Relaxed structures from a DFT study of an adlayer of CO on Rh(111)

They can include metastable forms and reference structures, such as a clean host or a free molecule. Learned potentials proposed many of the starting structures, and made any amorphous part.

A slab (CORh64), relaxed in rev-vdW-DF2 with the first 32 atoms held:
66
Lattice="10.7803 0 0 -5.3901 9.336 0 0 0 25" pbc="T T F"
Rh 0 1.556 6
Rh 2.695 1.556 6
Rh 5.39 1.556 6
Rh 8.085 1.556 6
Rh -1.347 3.89 6
Rh 1.347 3.89 6
Rh 4.043 3.89 6
Rh 6.738 3.89 6
Rh -2.695 6.224 6
Rh 0 6.224 6
Rh 2.695 6.224 6
Rh 5.39 6.224 6
Rh -4.043 8.558 6
Rh -1.348 8.558 6
Rh 1.348 8.558 6
Rh 4.043 8.558 6
Rh 1.347 0.778 8.2
Rh 4.043 0.778 8.2
Rh 6.738 0.778 8.2
Rh 9.433 0.778 8.2
Rh 0 3.112 8.2
Rh 2.695 3.112 8.2
Rh 5.39 3.112 8.2
Rh 8.085 3.112 8.2
Rh -1.347 5.446 8.2
Rh 1.347 5.446 8.2
Rh 4.043 5.446 8.2
Rh 6.738 5.446 8.2
Rh -2.695 7.78 8.2
Rh 0 7.78 8.2
Rh 2.695 7.78 8.2
Rh 5.39 7.78 8.2
Rh 5.384 0 10.363
Rh 8.084 0 10.363
Rh 1.343 2.334 10.364
Rh 4.037 2.336 10.364
Rh 6.734 2.338 10.363
Rh 9.427 2.336 10.366
Rh -0.007 4.671 10.363
Rh 2.692 4.67 10.364
Rh 5.392 4.672 10.367
Rh 8.076 4.673 10.362
Rh -1.357 7.006 10.362
Rh 1.343 7.004 10.366
Rh 4.044 7.006 10.363
Rh 6.732 7.005 10.373
Rh -2.699 9.331 10.367
Rh 5.386 9.332 10.363
Rh -0.002 1.559 12.53
Rh 2.686 1.563 12.531
Rh 5.383 1.559 12.528
Rh 8.078 1.561 12.529
Rh -1.353 3.893 12.532
Rh 1.339 3.894 12.528
Rh 4.032 3.893 12.531
Rh 6.731 3.86 12.525
Rh -0.006 6.226 12.532
Rh 2.69 6.223 12.53
Rh -1.326 8.577 12.526
Rh 1.339 8.56 12.528
Rh 4.004 8.579 12.526
Rh -2.67 6.208 12.603
Rh 5.354 6.214 12.601
Rh -4.053 8.594 12.601
C -4.04 7.001 13.941
O 6.732 7.005 15.131

A slab (CORh64), relaxed in rev-vdW-DF2 with the first 32 atoms held:
66
Lattice="10.7803 0 0 -5.3901 9.336 0 0 0 25" pbc="T T F"
Rh 0 1.556 6
Rh 2.695 1.556 6
Rh 5.39 1.556 6
Rh 8.085 1.556 6
Rh -1.347 3.89 6
Rh 1.347 3.89 6
Rh 4.043 3.89 6
Rh 6.738 3.89 6
Rh -2.695 6.224 6
Rh 0 6.224 6
Rh 2.695 6.224 6
Rh 5.39 6.224 6
Rh -4.043 8.558 6
Rh -1.348 8.558 6
Rh 1.348 8.558 6
Rh 4.043 8.558 6
Rh 1.347 0.778 8.2
Rh 4.043 0.778 8.2
Rh 6.738 0.778 8.2
Rh 9.433 0.778 8.2
Rh 0 3.112 8.2
Rh 2.695 3.112 8.2
Rh 5.39 3.112 8.2
Rh 8.085 3.112 8.2
Rh -1.347 5.446 8.2
Rh 1.347 5.446 8.2
Rh 4.043 5.446 8.2
Rh 6.738 5.446 8.2
Rh -2.695 7.78 8.2
Rh 0 7.78 8.2
Rh 2.695 7.78 8.2
Rh 5.39 7.78 8.2
Rh 5.377 0.003 10.367
Rh 8.088 0.002 10.366
Rh 1.343 2.332 10.365
Rh 4.032 2.332 10.367
Rh 6.732 2.337 10.364
Rh 9.432 2.332 10.366
Rh -0.006 4.672 10.364
Rh 2.689 4.672 10.364
Rh 5.387 4.678 10.367
Rh 8.077 4.678 10.367
Rh -4.048 7.017 10.38
Rh -1.359 7.008 10.364
Rh 1.341 7.006 10.364
Rh 4.042 7.007 10.365
Rh -5.387 9.334 10.38
Rh -2.711 9.333 10.38
Rh -0.019 1.58 12.532
Rh 2.694 1.578 12.529
Rh 5.384 1.563 12.53
Rh 8.072 1.564 12.53
Rh -1.356 3.895 12.529
Rh 1.339 3.899 12.53
Rh 4.034 3.895 12.529
Rh 6.728 3.892 12.53
Rh -2.693 6.211 12.531
Rh -0.007 6.228 12.53
Rh 2.682 6.227 12.53
Rh 5.371 6.214 12.529
Rh -1.334 8.562 12.531
Rh 1.339 8.563 12.529
Rh 4.012 8.563 12.532
Rh -4.05 8.562 12.718
C -4.046 8.562 14.552
O -4.04 8.557 15.707

A slab (CORh64), relaxed in rev-vdW-DF2 with the first 32 atoms held:
66
Lattice="10.7803 0 0 -5.3901 9.336 0 0 0 25" pbc="T T F"
Rh 0 1.556 6
Rh 2.695 1.556 6
Rh 5.39 1.556 6
Rh 8.085 1.556 6
Rh -1.347 3.89 6
Rh 1.347 3.89 6
Rh 4.043 3.89 6
Rh 6.738 3.89 6
Rh -2.695 6.224 6
Rh 0 6.224 6
Rh 2.695 6.224 6
Rh 5.39 6.224 6
Rh -4.043 8.558 6
Rh -1.348 8.558 6
Rh 1.348 8.558 6
Rh 4.043 8.558 6
Rh 1.347 0.778 8.2
Rh 4.043 0.778 8.2
Rh 6.738 0.778 8.2
Rh 9.433 0.778 8.2
Rh 0 3.112 8.2
Rh 2.695 3.112 8.2
Rh 5.39 3.112 8.2
Rh 8.085 3.112 8.2
Rh -1.347 5.446 8.2
Rh 1.347 5.446 8.2
Rh 4.043 5.446 8.2
Rh 6.738 5.446 8.2
Rh -2.695 7.78 8.2
Rh 0 7.78 8.2
Rh 2.695 7.78 8.2
Rh 5.39 7.78 8.2
Rh 5.388 0.004 10.355
Rh 8.08 0.004 10.366
Rh 10.772 0.005 10.352
Rh 1.344 2.333 10.364
Rh 4.037 2.333 10.366
Rh 6.734 2.336 10.367
Rh 9.427 2.336 10.366
Rh -0.009 4.673 10.365
Rh 2.689 4.672 10.359
Rh 5.389 4.673 10.366
Rh 8.081 4.667 10.355
Rh -4.043 7.008 10.377
Rh -1.357 7.007 10.374
Rh 1.338 7.007 10.365
Rh 4.042 7.006 10.364
Rh -2.7 9.333 10.377
Rh -0.005 1.558 12.527
Rh 2.685 1.593 12.535
Rh 5.381 1.558 12.527
Rh 8.079 1.56 12.533
Rh -1.357 3.899 12.527
Rh 1.339 3.894 12.527
Rh 4.037 3.893 12.527
Rh 6.732 3.897 12.527
Rh 0.02 6.212 12.536
Rh 2.687 6.229 12.527
Rh 5.353 6.214 12.534
Rh 1.335 8.562 12.527
Rh 4.038 8.561 12.527
Rh -2.701 6.21 12.604
Rh -4.074 8.576 12.615
Rh -1.338 8.569 12.605
C -2.703 7.786 13.98
O -2.704 7.786 15.167

A slab (CORh64), relaxed in rev-vdW-DF2 with the first 32 atoms held:
66
Lattice="10.7803 0 0 -5.3901 9.336 0 0 0 25" pbc="T T F"
Rh 0 1.556 6
Rh 2.695 1.556 6
Rh 5.39 1.556 6
Rh 8.085 1.556 6
Rh -1.347 3.89 6
Rh 1.347 3.89 6
Rh 4.043 3.89 6
Rh 6.738 3.89 6
Rh -2.695 6.224 6
Rh 0 6.224 6
Rh 2.695 6.224 6
Rh 5.39 6.224 6
Rh -4.043 8.558 6
Rh -1.348 8.558 6
Rh 1.348 8.558 6
Rh 4.043 8.558 6
Rh 1.347 0.778 8.2
Rh 4.043 0.778 8.2
Rh 6.738 0.778 8.2
Rh 9.433 0.778 8.2
Rh 0 3.112 8.2
Rh 2.695 3.112 8.2
Rh 5.39 3.112 8.2
Rh 8.085 3.112 8.2
Rh -1.347 5.446 8.2
Rh 1.347 5.446 8.2
Rh 4.043 5.446 8.2
Rh 6.738 5.446 8.2
Rh -2.695 7.78 8.2
Rh 0 7.78 8.2
Rh 2.695 7.78 8.2
Rh 5.39 7.78 8.2
Rh 8.082 0.002 10.367
Rh 10.774 0.003 10.366
Rh 1.338 2.339 10.365
Rh 4.037 2.337 10.359
Rh 6.736 2.339 10.366
Rh 9.428 2.334 10.355
Rh -2.695 4.674 10.377
Rh -0.009 4.673 10.374
Rh 2.686 4.673 10.365
Rh 5.389 4.672 10.364
Rh -1.353 6.999 10.377
Rh 1.346 7.006 10.355
Rh 4.037 7.006 10.366
Rh 6.729 7.007 10.352
Rh -2.699 9.335 10.364
Rh -0.005 9.334 10.366
Rh -0.01 1.566 12.527
Rh 2.687 1.56 12.527
Rh 5.384 1.559 12.527
Rh 8.079 1.563 12.527
Rh 1.367 3.878 12.536
Rh 4.034 3.895 12.527
Rh 6.7 3.88 12.534
Rh 2.682 6.228 12.527
Rh 5.385 6.227 12.527
Rh -4.048 8.561 12.527
Rh -1.358 8.595 12.534
Rh 1.339 8.56 12.527
Rh 4.036 8.562 12.533
Rh -1.353 3.876 12.604
Rh -2.727 6.242 12.615
Rh 0.009 6.236 12.605
C -1.363 5.454 13.981
O -1.358 5.45 15.168

A slab (CORh64), relaxed in rev-vdW-DF2 with the first 32 atoms held:
66
Lattice="10.7803 0 0 -5.3901 9.336 0 0 0 25" pbc="T T F"
Rh 0 1.556 6
Rh 2.695 1.556 6
Rh 5.39 1.556 6
Rh 8.085 1.556 6
Rh -1.347 3.89 6
Rh 1.347 3.89 6
Rh 4.043 3.89 6
Rh 6.738 3.89 6
Rh -2.695 6.224 6
Rh 0 6.224 6
Rh 2.695 6.224 6
Rh 5.39 6.224 6
Rh -4.043 8.558 6
Rh -1.348 8.558 6
Rh 1.348 8.558 6
Rh 4.043 8.558 6
Rh 1.347 0.778 8.2
Rh 4.043 0.778 8.2
Rh 6.738 0.778 8.2
Rh 9.433 0.778 8.2
Rh 0 3.112 8.2
Rh 2.695 3.112 8.2
Rh 5.39 3.112 8.2
Rh 8.085 3.112 8.2
Rh -1.347 5.446 8.2
Rh 1.347 5.446 8.2
Rh 4.043 5.446 8.2
Rh 6.738 5.446 8.2
Rh -2.695 7.78 8.2
Rh 0 7.78 8.2
Rh 2.695 7.78 8.2
Rh 5.39 7.78 8.2
Rh 2.689 0.004 10.36
Rh 5.389 0.006 10.366
Rh 8.081 0 10.355
Rh 10.771 0.006 10.365
Rh 1.339 2.34 10.365
Rh 4.042 2.338 10.364
Rh 6.738 2.341 10.377
Rh 9.424 2.34 10.374
Rh -0.001 4.673 10.356
Rh 2.69 4.673 10.366
Rh 5.382 4.674 10.353
Rh 8.08 4.666 10.377
Rh -1.352 7.001 10.366
Rh 1.345 7.004 10.367
Rh 4.037 7.005 10.366
Rh 6.734 7.002 10.365
Rh 0.021 1.545 12.536
Rh 5.353 1.547 12.535
Rh 2.688 1.562 12.527
Rh 1.335 3.894 12.527
Rh 4.038 3.894 12.527
Rh -0.008 6.227 12.527
Rh 2.689 6.228 12.533
Rh 5.385 6.227 12.527
Rh -2.705 6.262 12.534
Rh -4.051 8.563 12.527
Rh -1.353 8.562 12.527
Rh 1.342 8.565 12.527
Rh 4.033 8.568 12.527
Rh 8.08 1.543 12.604
Rh -1.338 3.902 12.605
Rh 6.707 3.909 12.615
C 8.073 3.119 13.98
O 8.074 3.118 15.167

A slab (C4O4Rh64), relaxed in rev-vdW-DF2 with the first 32 atoms held:
72
Lattice="10.7803 0 0 -5.3901 9.336 0 0 0 25" pbc="T T F"
Rh 0 1.556 6
Rh 2.695 1.556 6
Rh 5.39 1.556 6
Rh 8.085 1.556 6
Rh -1.347 3.89 6
Rh 1.347 3.89 6
Rh 4.043 3.89 6
Rh 6.738 3.89 6
Rh -2.695 6.224 6
Rh 0 6.224 6
Rh 2.695 6.224 6
Rh 5.39 6.224 6
Rh -4.043 8.558 6
Rh -1.348 8.558 6
Rh 1.348 8.558 6
Rh 4.043 8.558 6
Rh 1.347 0.778 8.2
Rh 4.043 0.778 8.2
Rh 6.738 0.778 8.2
Rh 9.433 0.778 8.2
Rh 0 3.112 8.2
Rh 2.695 3.112 8.2
Rh 5.39 3.112 8.2
Rh 8.085 3.112 8.2
Rh -1.347 5.446 8.2
Rh 1.347 5.446 8.2
Rh 4.043 5.446 8.2
Rh 6.738 5.446 8.2
Rh -2.695 7.78 8.2
Rh 0 7.78 8.2
Rh 2.695 7.78 8.2
Rh 5.39 7.78 8.2
Rh 1.343 2.344 10.358
Rh 4.035 2.338 10.374
Rh 6.733 2.344 10.358
Rh 9.425 2.338 10.374
Rh 0.006 4.664 10.36
Rh 2.684 4.666 10.358
Rh 5.396 4.664 10.36
Rh 8.074 4.666 10.358
Rh -1.352 7.012 10.358
Rh 1.34 7.006 10.374
Rh 4.038 7.012 10.358
Rh 6.73 7.006 10.374
Rh -2.689 9.332 10.36
Rh -0.011 9.334 10.358
Rh 2.701 9.332 10.36
Rh 5.379 9.334 10.358
Rh 1.336 3.896 12.503
Rh 6.726 3.896 12.503
Rh -1.359 8.564 12.503
Rh 4.031 8.564 12.503
Rh 0.015 1.546 12.603
Rh 2.661 1.549 12.599
Rh 5.405 1.546 12.603
Rh 8.051 1.549 12.599
Rh -1.359 3.921 12.599
Rh 4.031 3.921 12.599
Rh -2.68 6.214 12.603
Rh -0.034 6.217 12.599
Rh 2.71 6.215 12.603
Rh 5.356 6.217 12.599
Rh -4.054 8.589 12.599
Rh 1.336 8.589 12.599
C 4.037 2.337 13.957
C 9.428 2.337 13.957
C 1.341 7.005 13.957
C 6.732 7.004 13.957
O 4.027 2.341 15.142
O 9.417 2.341 15.142
O 1.331 7.009 15.142
O 6.721 7.009 15.142

A slab (C4O4Rh64), relaxed in rev-vdW-DF2 with the first 32 atoms held:
72
Lattice="10.7803 0 0 -5.3901 9.336 0 0 0 25" pbc="T T F"
Rh 0 1.556 6
Rh 2.695 1.556 6
Rh 5.39 1.556 6
Rh 8.085 1.556 6
Rh -1.347 3.89 6
Rh 1.347 3.89 6
Rh 4.043 3.89 6
Rh 6.738 3.89 6
Rh -2.695 6.224 6
Rh 0 6.224 6
Rh 2.695 6.224 6
Rh 5.39 6.224 6
Rh -4.043 8.558 6
Rh -1.348 8.558 6
Rh 1.348 8.558 6
Rh 4.043 8.558 6
Rh 1.347 0.778 8.2
Rh 4.043 0.778 8.2
Rh 6.738 0.778 8.2
Rh 9.433 0.778 8.2
Rh 0 3.112 8.2
Rh 2.695 3.112 8.2
Rh 5.39 3.112 8.2
Rh 8.085 3.112 8.2
Rh -1.347 5.446 8.2
Rh 1.347 5.446 8.2
Rh 4.043 5.446 8.2
Rh 6.738 5.446 8.2
Rh -2.695 7.78 8.2
Rh 0 7.78 8.2
Rh 2.695 7.78 8.2
Rh 5.39 7.78 8.2
Rh 2.685 0.01 10.376
Rh -1.348 2.337 10.361
Rh 1.349 2.334 10.376
Rh 4.024 2.336 10.374
Rh 6.734 2.338 10.362
Rh -2.7 4.686 10.374
Rh 0 4.67 10.358
Rh 2.693 4.677 10.37
Rh 5.377 4.678 10.363
Rh -1.358 7.002 10.377
Rh 1.35 7.001 10.377
Rh 4.035 7.009 10.402
Rh 6.732 7.008 10.378
Rh -0.001 9.327 10.365
Rh 2.7 9.327 10.375
Rh 5.388 9.326 10.37
Rh -0.02 1.581 12.517
Rh 5.398 1.562 12.521
Rh 8.062 1.58 12.521
Rh -1.354 3.883 12.524
Rh 1.317 3.894 12.521
Rh 4.053 3.888 12.522
Rh 6.725 3.881 12.52
Rh -0.014 6.227 12.522
Rh 5.389 6.209 12.528
Rh -4.048 8.567 12.523
Rh -1.341 8.562 12.521
Rh 1.315 8.579 12.531
Rh 2.691 1.561 12.712
Rh -2.702 6.224 12.712
Rh 2.677 6.211 12.706
Rh 4.038 8.583 12.707
C 2.653 1.573 14.547
C 2.545 5.991 14.525
C -2.719 6.262 14.546
C 4.178 8.802 14.525
O 2.629 1.579 15.701
O 2.475 5.861 15.671
O -2.729 6.286 15.701
O 4.266 8.921 15.671

A slab (C4O4Rh64), relaxed in rev-vdW-DF2 with the first 32 atoms held:
72
Lattice="10.7803 0 0 -5.3901 9.336 0 0 0 25" pbc="T T F"
Rh 0 1.556 6
Rh 2.695 1.556 6
Rh 5.39 1.556 6
Rh 8.085 1.556 6
Rh -1.347 3.89 6
Rh 1.347 3.89 6
Rh 4.043 3.89 6
Rh 6.738 3.89 6
Rh -2.695 6.224 6
Rh 0 6.224 6
Rh 2.695 6.224 6
Rh 5.39 6.224 6
Rh -4.043 8.558 6
Rh -1.348 8.558 6
Rh 1.348 8.558 6
Rh 4.043 8.558 6
Rh 1.347 0.778 8.2
Rh 4.043 0.778 8.2
Rh 6.738 0.778 8.2
Rh 9.433 0.778 8.2
Rh 0 3.112 8.2
Rh 2.695 3.112 8.2
Rh 5.39 3.112 8.2
Rh 8.085 3.112 8.2
Rh -1.347 5.446 8.2
Rh 1.347 5.446 8.2
Rh 4.043 5.446 8.2
Rh 6.738 5.446 8.2
Rh -2.695 7.78 8.2
Rh 0 7.78 8.2
Rh 2.695 7.78 8.2
Rh 5.39 7.78 8.2
Rh -0.006 0.009 10.361
Rh 2.689 0.004 10.372
Rh 5.384 0.009 10.361
Rh 8.079 0.004 10.372
Rh 1.345 2.333 10.358
Rh 4.04 2.332 10.357
Rh 6.735 2.333 10.358
Rh 9.43 2.332 10.357
Rh -0.006 4.677 10.361
Rh 2.689 4.672 10.372
Rh 5.384 4.677 10.361
Rh 8.079 4.672 10.372
Rh -1.35 7 10.357
Rh 1.345 7.001 10.358
Rh 4.04 7 10.357
Rh 6.735 7.001 10.358
Rh -0.013 1.597 12.517
Rh 5.377 1.597 12.517
Rh -0.013 6.265 12.517
Rh 5.377 6.265 12.517
Rh 2.682 1.563 12.59
Rh 8.073 1.563 12.59
Rh -1.335 3.878 12.6
Rh 1.316 3.882 12.595
Rh 4.055 3.878 12.601
Rh 6.706 3.882 12.595
Rh -2.708 6.231 12.59
Rh 2.682 6.231 12.59
Rh -1.335 8.546 12.601
Rh 4.055 8.546 12.6
Rh -4.075 8.55 12.595
Rh 1.316 8.55 12.595
C 2.69 0.001 13.961
C 8.08 0.001 13.961
C 2.69 4.668 13.961
C 8.08 4.668 13.961
O 2.682 0.003 15.146
O 8.073 0.003 15.146
O 2.682 4.671 15.146
O 8.073 4.671 15.146

A slab (C4O4Rh64), relaxed in rev-vdW-DF2 with the first 32 atoms held:
72
Lattice="10.7803 0 0 -5.3901 9.336 0 0 0 25" pbc="T T F"
Rh 0 1.556 6
Rh 2.695 1.556 6
Rh 5.39 1.556 6
Rh 8.085 1.556 6
Rh -1.347 3.89 6
Rh 1.347 3.89 6
Rh 4.043 3.89 6
Rh 6.738 3.89 6
Rh -2.695 6.224 6
Rh 0 6.224 6
Rh 2.695 6.224 6
Rh 5.39 6.224 6
Rh -4.043 8.558 6
Rh -1.348 8.558 6
Rh 1.348 8.558 6
Rh 4.043 8.558 6
Rh 1.347 0.778 8.2
Rh 4.043 0.778 8.2
Rh 6.738 0.778 8.2
Rh 9.433 0.778 8.2
Rh 0 3.112 8.2
Rh 2.695 3.112 8.2
Rh 5.39 3.112 8.2
Rh 8.085 3.112 8.2
Rh -1.347 5.446 8.2
Rh 1.347 5.446 8.2
Rh 4.043 5.446 8.2
Rh 6.738 5.446 8.2
Rh -2.695 7.78 8.2
Rh 0 7.78 8.2
Rh 2.695 7.78 8.2
Rh 5.39 7.78 8.2
Rh 10.769 0.008 10.348
Rh 5.394 0.007 10.351
Rh 8.078 0.004 10.373
Rh -1.347 2.333 10.363
Rh 1.338 2.335 10.355
Rh 4.047 2.334 10.357
Rh 6.731 2.334 10.359
Rh -2.698 4.672 10.351
Rh -0.01 4.675 10.372
Rh 2.69 4.68 10.357
Rh 5.386 4.675 10.374
Rh -4.041 7 10.37
Rh -1.357 7 10.367
Rh 1.352 7 10.361
Rh 4.033 7.002 10.357
Rh -2.702 9.335 10.372
Rh 0.021 1.544 12.509
Rh 5.348 1.544 12.509
Rh 2.682 1.596 12.529
Rh 2.684 6.231 12.503
Rh 8.075 1.587 12.596
Rh -1.382 3.882 12.591
Rh 1.361 3.873 12.602
Rh 4.014 3.877 12.597
Rh 6.756 3.881 12.593
Rh -2.705 6.242 12.581
Rh 0.009 6.245 12.603
Rh 5.357 6.244 12.6
Rh 4.063 8.549 12.597
Rh -4.07 8.584 12.608
Rh -1.344 8.579 12.6
Rh 1.308 8.552 12.595
C 8.08 0.007 13.947
C 0.008 4.671 13.954
C 5.383 4.665 13.955
C -2.701 7.764 13.985
O 8.071 0.001 15.133
O -0.019 4.667 15.139
O 5.389 4.665 15.14
O -2.704 7.776 15.168

A slab (C8O8Rh64), relaxed in rev-vdW-DF2 with the first 32 atoms held:
80
Lattice="10.7803 0 0 -5.3901 9.336 0 0 0 25" pbc="T T F"
Rh 0 1.556 6
Rh 2.695 1.556 6
Rh 5.39 1.556 6
Rh 8.085 1.556 6
Rh -1.347 3.89 6
Rh 1.347 3.89 6
Rh 4.043 3.89 6
Rh 6.738 3.89 6
Rh -2.695 6.224 6
Rh 0 6.224 6
Rh 2.695 6.224 6
Rh 5.39 6.224 6
Rh -4.043 8.558 6
Rh -1.348 8.558 6
Rh 1.348 8.558 6
Rh 4.043 8.558 6
Rh 1.347 0.778 8.2
Rh 4.043 0.778 8.2
Rh 6.738 0.778 8.2
Rh 9.433 0.778 8.2
Rh 0 3.112 8.2
Rh 2.695 3.112 8.2
Rh 5.39 3.112 8.2
Rh 8.085 3.112 8.2
Rh -1.347 5.446 8.2
Rh 1.347 5.446 8.2
Rh 4.043 5.446 8.2
Rh 6.738 5.446 8.2
Rh -2.695 7.78 8.2
Rh 0 7.78 8.2
Rh 2.695 7.78 8.2
Rh 5.39 7.78 8.2
Rh 2.689 0.007 10.364
Rh 5.385 0.003 10.376
Rh 8.079 0.007 10.364
Rh 10.775 0.003 10.376
Rh -1.346 2.333 10.365
Rh 1.344 2.331 10.364
Rh 4.045 2.333 10.365
Rh 6.734 2.331 10.364
Rh -0.005 4.671 10.375
Rh 2.689 4.675 10.364
Rh 5.385 4.671 10.376
Rh 8.079 4.675 10.364
Rh -1.346 7.001 10.365
Rh 1.344 6.999 10.364
Rh 4.045 7.001 10.365
Rh 6.734 6.999 10.364
Rh 2.686 1.527 12.576
Rh 8.076 1.527 12.576
Rh -0.012 1.603 12.571
Rh 5.378 1.602 12.571
Rh -2.704 6.196 12.576
Rh 2.686 6.196 12.576
Rh -0.012 6.27 12.57
Rh 5.378 6.27 12.57
Rh -1.356 3.89 12.665
Rh 1.338 3.888 12.659
Rh 4.035 3.89 12.665
Rh 6.728 3.888 12.659
Rh -4.052 8.556 12.659
Rh -1.355 8.558 12.665
Rh 1.338 8.556 12.659
Rh 4.034 8.558 12.665
C 2.687 0.03 14.056
C 8.078 0.029 14.056
C -0.004 3.101 14.08
C 5.386 3.101 14.08
C -2.703 4.699 14.056
C 2.688 4.699 14.056
C -0.005 7.767 14.079
C 5.386 7.767 14.08
O 2.685 0.16 15.227
O 8.075 0.16 15.227
O -0.006 2.976 15.249
O 5.384 2.976 15.249
O -2.705 4.829 15.227
O 2.685 4.829 15.227
O -0.007 7.643 15.249
O 5.384 7.643 15.249

A slab (C8O8Rh64), relaxed in rev-vdW-DF2 with the first 32 atoms held:
80
Lattice="10.7803 0 0 -5.3901 9.336 0 0 0 25" pbc="T T F"
Rh 0 1.556 6
Rh 2.695 1.556 6
Rh 5.39 1.556 6
Rh 8.085 1.556 6
Rh -1.347 3.89 6
Rh 1.347 3.89 6
Rh 4.043 3.89 6
Rh 6.738 3.89 6
Rh -2.695 6.224 6
Rh 0 6.224 6
Rh 2.695 6.224 6
Rh 5.39 6.224 6
Rh -4.043 8.558 6
Rh -1.348 8.558 6
Rh 1.348 8.558 6
Rh 4.043 8.558 6
Rh 1.347 0.778 8.2
Rh 4.043 0.778 8.2
Rh 6.738 0.778 8.2
Rh 9.433 0.778 8.2
Rh 0 3.112 8.2
Rh 2.695 3.112 8.2
Rh 5.39 3.112 8.2
Rh 8.085 3.112 8.2
Rh -1.347 5.446 8.2
Rh 1.347 5.446 8.2
Rh 4.043 5.446 8.2
Rh 6.738 5.446 8.2
Rh -2.695 7.78 8.2
Rh 0 7.78 8.2
Rh 2.695 7.78 8.2
Rh 5.39 7.78 8.2
Rh 8.081 0.006 10.374
Rh 1.327 2.335 10.366
Rh 4.034 2.342 10.364
Rh 6.74 2.336 10.362
Rh 9.423 2.327 10.433
Rh -0.012 4.671 10.385
Rh 2.687 4.668 10.369
Rh 5.391 4.662 10.366
Rh 8.081 4.671 10.362
Rh -4.042 7.005 10.369
Rh -1.345 7.011 10.402
Rh 1.345 7.006 10.362
Rh 4.038 7.012 10.36
Rh -2.701 9.334 10.364
Rh -0.004 9.334 10.361
Rh 5.371 9.335 10.395
Rh 2.688 1.572 12.51
Rh 5.362 1.573 12.509
Rh 1.355 3.89 12.514
Rh 6.706 3.888 12.506
Rh 2.701 6.221 12.516
Rh 1.337 8.567 12.506
Rh -2.7 6.226 12.592
Rh 5.368 6.212 12.581
Rh -4.049 8.571 12.587
Rh 0.019 1.562 12.694
Rh 8.031 1.569 12.706
Rh -1.372 3.916 12.674
Rh 4.031 3.896 12.701
Rh 0.031 6.239 12.69
Rh 4.009 8.546 12.683
Rh -1.341 8.599 12.694
C 6.739 6.975 13.945
C 0.351 1.505 14.509
C 7.471 1.495 14.464
C 4.013 3.917 14.54
C -1.608 4.122 14.494
C 0.478 6.346 14.479
C 3.789 8.21 14.484
C -1.388 8.971 14.501
O 6.732 6.989 15.134
O 0.524 1.475 15.649
O 7.17 1.463 15.58
O -1.749 4.22 15.634
O 0.733 6.42 15.602
O 3.666 8.02 15.615
O -1.412 9.184 15.635
O 4.004 3.928 15.693

A slab (C8O8Rh64), relaxed in rev-vdW-DF2 with the first 32 atoms held:
80
Lattice="10.7803 0 0 -5.3901 9.336 0 0 0 25" pbc="T T F"
Rh 0 1.556 6
Rh 2.695 1.556 6
Rh 5.39 1.556 6
Rh 8.085 1.556 6
Rh -1.347 3.89 6
Rh 1.347 3.89 6
Rh 4.043 3.89 6
Rh 6.738 3.89 6
Rh -2.695 6.224 6
Rh 0 6.224 6
Rh 2.695 6.224 6
Rh 5.39 6.224 6
Rh -4.043 8.558 6
Rh -1.348 8.558 6
Rh 1.348 8.558 6
Rh 4.043 8.558 6
Rh 1.347 0.778 8.2
Rh 4.043 0.778 8.2
Rh 6.738 0.778 8.2
Rh 9.433 0.778 8.2
Rh 0 3.112 8.2
Rh 2.695 3.112 8.2
Rh 5.39 3.112 8.2
Rh 8.085 3.112 8.2
Rh -1.347 5.446 8.2
Rh 1.347 5.446 8.2
Rh 4.043 5.446 8.2
Rh 6.738 5.446 8.2
Rh -2.695 7.78 8.2
Rh 0 7.78 8.2
Rh 2.695 7.78 8.2
Rh 5.39 7.78 8.2
Rh 2.686 0.005 10.365
Rh 5.384 0.008 10.371
Rh 8.084 0.003 10.368
Rh 10.775 0.006 10.356
Rh -1.348 2.336 10.366
Rh 1.345 2.334 10.364
Rh 4.046 2.34 10.362
Rh 6.731 2.338 10.363
Rh -0.004 4.671 10.374
Rh 2.689 4.675 10.363
Rh 5.385 4.686 10.402
Rh 8.079 4.675 10.363
Rh -1.347 7.001 10.367
Rh 1.346 7 10.365
Rh 4.039 6.995 10.363
Rh 6.739 6.993 10.362
Rh 2.69 1.533 12.587
Rh 8.073 1.531 12.581
Rh -0.007 1.579 12.568
Rh 5.377 1.606 12.571
Rh -2.71 6.203 12.575
Rh 2.689 6.202 12.576
Rh -0.012 6.272 12.566
Rh -4.055 8.562 12.577
Rh 4.036 8.564 12.585
Rh -1.351 3.89 12.664
Rh 1.333 3.888 12.655
Rh 4.028 3.884 12.663
Rh 6.735 3.88 12.66
Rh 5.379 6.288 12.675
Rh -1.352 8.559 12.667
Rh 1.332 8.555 12.661
C 2.663 0.018 14.013
C 8.097 0.017 14.012
C -0.012 3.083 14.073
C 5.386 3.077 14.077
C -2.673 4.679 14.053
C 2.655 4.676 14.052
C -0.007 7.78 14.081
C 5.368 6.63 14.502
O 2.552 0.061 15.188
O 8.198 0.067 15.188
O -0.009 2.953 15.242
O -2.687 4.818 15.224
O 2.663 4.811 15.224
O 5.382 2.978 15.25
O -0.008 7.65 15.251
O 5.363 6.806 15.636
